Relaxed crystal structures

Sc3IrZn2 (Cmmm), relaxed in r2SCAN:
{"group": "Cmmm", "cell": {"a": 4.664, "b": 13.935, "c": 3.275}, "sites": [["Sc", "2a", 0, 0, 0], ["Sc", "4i", 0, 0.3404, 0], ["Ir", "2c", 0.5, 0, 0.5], ["Zn", "4j", 0, 0.1707, 0.5]]}

Sc8C3OS4 (R-3m), relaxed in r2SCAN:
{"group": "R-3m", "cell": {"a": 6.864, "c": 17.555}, "sites": [["Sc", "6c", 0, 0, 0.237], ["Sc", "18h", 0.1629, 0.8371, 0.0972], ["C", "9d", 0.5, 0, 0.5], ["O", "3b", 0, 0, 0.5], ["S", "3a", 0, 0, 0], ["S", "9e", 0.5, 0, 0]]}

Sc8C3OS4 (R-3m), relaxed in PBEsol:
{"group": "R-3m", "cell": {"a": 6.791, "c": 17.379}, "sites": [["Sc", "6c", 0, 0, 0.2374], ["Sc", "18h", 0.1634, 0.8366, 0.0969], ["C", "9d", 0.5, 0, 0.5], ["O", "3b", 0, 0, 0.5], ["S", "3a", 0, 0, 0], ["S", "9e", 0.5, 0, 0]]}

Sc3IrZn2 (P-3m1), relaxed in r2SCAN:
{"group": "P-3m1", "cell": {"a": 4.625, "c": 5.71}, "sites": [["Ir", "1a", 0, 0, 0], ["Sc", "1b", 0, 0, 0.5], ["Sc", "2d", "1/3", "2/3", 0.1592], ["Zn", "2d", "1/3", "2/3", 0.6643]]}

Sc2IrZn (Fm-3m), relaxed in r2SCAN:
{"group": "Fm-3m", "cell": {"a": 6.52}, "sites": [["Ir", "4a", 0, 0, 0], ["Zn", "4b", 0.5, 0.5, 0.5], ["Sc", "8c", 0.25, 0.25, 0.25]]}

Sc5MgIn3 (P63/mcm), relaxed in PBEsol:
{"group": "P6_3/mcm", "cell": {"a": 8.646, "c": 6.135}, "sites": [["Sc", "4d", "1/3", "2/3", 0], ["Sc", "6g", 0.316, 0, 0.25], ["Mg", "2b", 0, 0, 0], ["In", "6g", 0.6502, 0, 0.25]]}
